Relaxed surfaces of VC (Fm-3m)

Miller indices refer to the conventional cell with roughly a = 4.1 Å. A slab's termination, or an adsorbate's site, needn't be the most stable one. Unless it was free, the lattice is the bulk crystal's, which may come from another functional.

A (100) slab (5 C and 5 V atoms), relaxed in RPBE:
10
Lattice="2.9546 0 0 0 2.9546 0 0 0 22.917" pbc="T T F"
C 1.477 1.477 7.224
V 0 0 7.408
C 0 0 9.356
V 1.477 1.477 9.393
V 0 0 11.458
C 1.477 1.477 11.458
V 1.477 1.477 13.524
C 0 0 13.561
V 0 0 15.509
C 1.477 1.477 15.693

A (100) slab with H added as an adsorbate (25 C, 1 H and 25 V atoms), relaxed in RPBE with the first 30 atoms held:
51
Lattice="2.9546 5.9093 0 -5.9093 2.9546 0 0 0 22.917" pbc="T T F"
C -1.477 1.477 5.974
C -4.432 4.432 5.974
C -1.477 4.432 5.974
C 1.477 4.432 5.974
C -1.477 7.387 5.974
V 0 0 6.158
V -2.955 2.955 6.158
V 0 2.955 6.158
V -2.955 5.909 6.158
V 0 5.909 6.158
C 0 0 8.106
V -1.477 1.477 8.143
C -2.955 2.955 8.106
C 0 2.955 8.106
V -4.432 4.432 8.143
V -1.477 4.432 8.143
V 1.477 4.432 8.143
C -2.955 5.909 8.106
C 0 5.909 8.106
V -1.477 7.387 8.143
V 0 0 10.208
C -1.477 1.477 10.208
V -2.955 2.955 10.208
V 0 2.955 10.208
C -4.432 4.432 10.208
C -1.477 4.432 10.208
C 1.477 4.432 10.208
V -2.955 5.909 10.208
V 0 5.909 10.208
C -1.477 7.387 10.208
V -1.477 7.387 12.189
V -1.486 1.469 12.271
C -2.956 2.949 12.309
C -5.904 2.953 12.31
C 0 2.955 12.304
V -4.423 4.423 12.271
V -1.486 4.44 12.271
V 1.486 4.441 12.271
C -2.953 5.915 12.309
C -0.006 5.911 12.309
V 0 2.955 14.245
V -0.017 0.031 14.257
V -2.924 2.972 14.257
V -2.985 5.892 14.256
V 0.017 5.878 14.256
C -1.461 1.467 14.45
C -4.422 4.448 14.45
C 1.461 4.442 14.45
C -1.487 4.416 14.45
C -1.477 7.386 14.852
H -1.476 7.382 15.968

A (100) slab (25 C and 25 V atoms), relaxed in RPBE with the first 30 atoms held:
50
Lattice="2.9546 5.9093 0 -5.9093 2.9546 0 0 0 22.917" pbc="T T F"
C -1.477 1.477 5.974
C -4.432 4.432 5.974
C -1.477 4.432 5.974
C 1.477 4.432 5.974
C -1.477 7.387 5.974
V 0 0 6.158
V -2.955 2.955 6.158
V 0 2.955 6.158
V -2.955 5.909 6.158
V 0 5.909 6.158
C 0 0 8.106
V -1.477 1.477 8.143
C -2.955 2.955 8.106
C 0 2.955 8.106
V -4.432 4.432 8.143
V -1.477 4.432 8.143
V 1.477 4.432 8.143
C -2.955 5.909 8.106
C 0 5.909 8.106
V -1.477 7.387 8.143
V 0 0 10.208
C -1.477 1.477 10.208
V -2.955 2.955 10.208
V 0 2.955 10.208
C -4.432 4.432 10.208
C -1.477 4.432 10.208
C 1.477 4.432 10.208
V -2.955 5.909 10.208
V 0 5.909 10.208
C -1.477 7.387 10.208
C 0.001 0.001 12.311
V -1.482 1.475 12.27
C -2.953 2.954 12.311
C 0 2.955 12.311
V -4.43 4.427 12.27
V -1.48 4.437 12.27
V 1.482 4.434 12.27
C -2.956 5.91 12.311
C -0.001 5.908 12.311
V -1.477 7.387 12.27
V 0 0.002 14.258
V -2.953 2.954 14.258
V 0 2.954 14.256
V -2.956 5.91 14.258
V 0 5.908 14.258
C -1.477 1.477 14.443
C -4.431 4.432 14.443
C -1.478 4.431 14.442
C 1.477 4.433 14.443
C -1.477 7.387 14.443
